Relaxed crystal structures

LaPaS4 (R-3m), relaxed in r2SCAN:
{"group": "R-3m", "cell": {"a": 4.731, "c": 22.538}, "sites": [["La", "3a", 0, 0, 0], ["Pa", "3b", 0, 0, 0.5], ["S", "6c", 0, 0, 0.1357], ["S", "6c", 0, 0, 0.3821]]}

La3BiS6 (R-3), relaxed in r2SCAN:
{"group": "R-3", "cell": {"a": 12.044, "c": 14.214}, "sites": [["La", "18f", 0.0466, 0.2687, 0.2038], ["Bi", "3a", 0, 0, 0], ["Bi", "3b", 0, 0, 0.5], ["S", "18f", 0.0233, 0.2131, 0.4013], ["S", "18f", 0.0305, 0.1906, 0.8756]]}

La3BiS6 (P21/m), relaxed in r2SCAN:
{"group": "P2_1/m", "cell": {"a": 7.665, "b": 4.111, "c": 15.806, "beta": 89.53}, "sites": [["Bi", "2e", 0.7759, 0.25, 0.5438], ["La", "2e", 0.2656, 0.25, 0.9541], ["La", "2e", 0.1435, 0.25, 0.2047], ["La", "2e", 0.6399, 0.25, 0.3015], ["S", "2e", 0.0121, 0.25, 0.3958], ["S", "2e", 0.5077, 0.25, 0.1109], ["S", "2e", 0.8727, 0.25, 0.9329], ["S", "2e", 0.3708, 0.25, 0.5651], ["S", "2e", 0.1474, 0.25, 0.7778], ["S", "2e", 0.6516, 0.25, 0.7155]]}

PbLa2S4 (I-42d), relaxed in r2SCAN:
{"group": "I-42d", "cell": {"a": 8.831, "c": 8.785}, "sites": [["Pb", "4a", 0, 0, 0], ["La", "8d", 0.3642, 0.25, 0.125], ["S", "16e", 0.0739, 0.1748, 0.3085]]}

La2HgS4 (C2/m), relaxed in r2SCAN:
{"group": "C2/m", "cell": {"a": 16.894, "b": 4.501, "c": 12.317, "beta": 120.27}, "sites": [["La", "4i", 0.1217, 0, 0.4549], ["La", "4i", 0.3365, 0, 0.2024], ["Hg", "4i", 0.378, 0, 0.8305], ["S", "4i", 0.077, 0, 0.6499], ["S", "4i", 0.2652, 0, 0.3814], ["S", "4i", 0.2976, 0, 0.9382], ["S", "4i", 0.4627, 0, 0.7296]]}

La2HgS4 (I-42d), relaxed in r2SCAN:
{"group": "I-42d", "cell": {"a": 9.536, "c": 8.797}, "sites": [["Hg", "4a", 0, 0, 0], ["La", "8d", 0.2711, 0.25, 0.125], ["S", "16e", 0.0516, 0.2512, 0.3599]]}
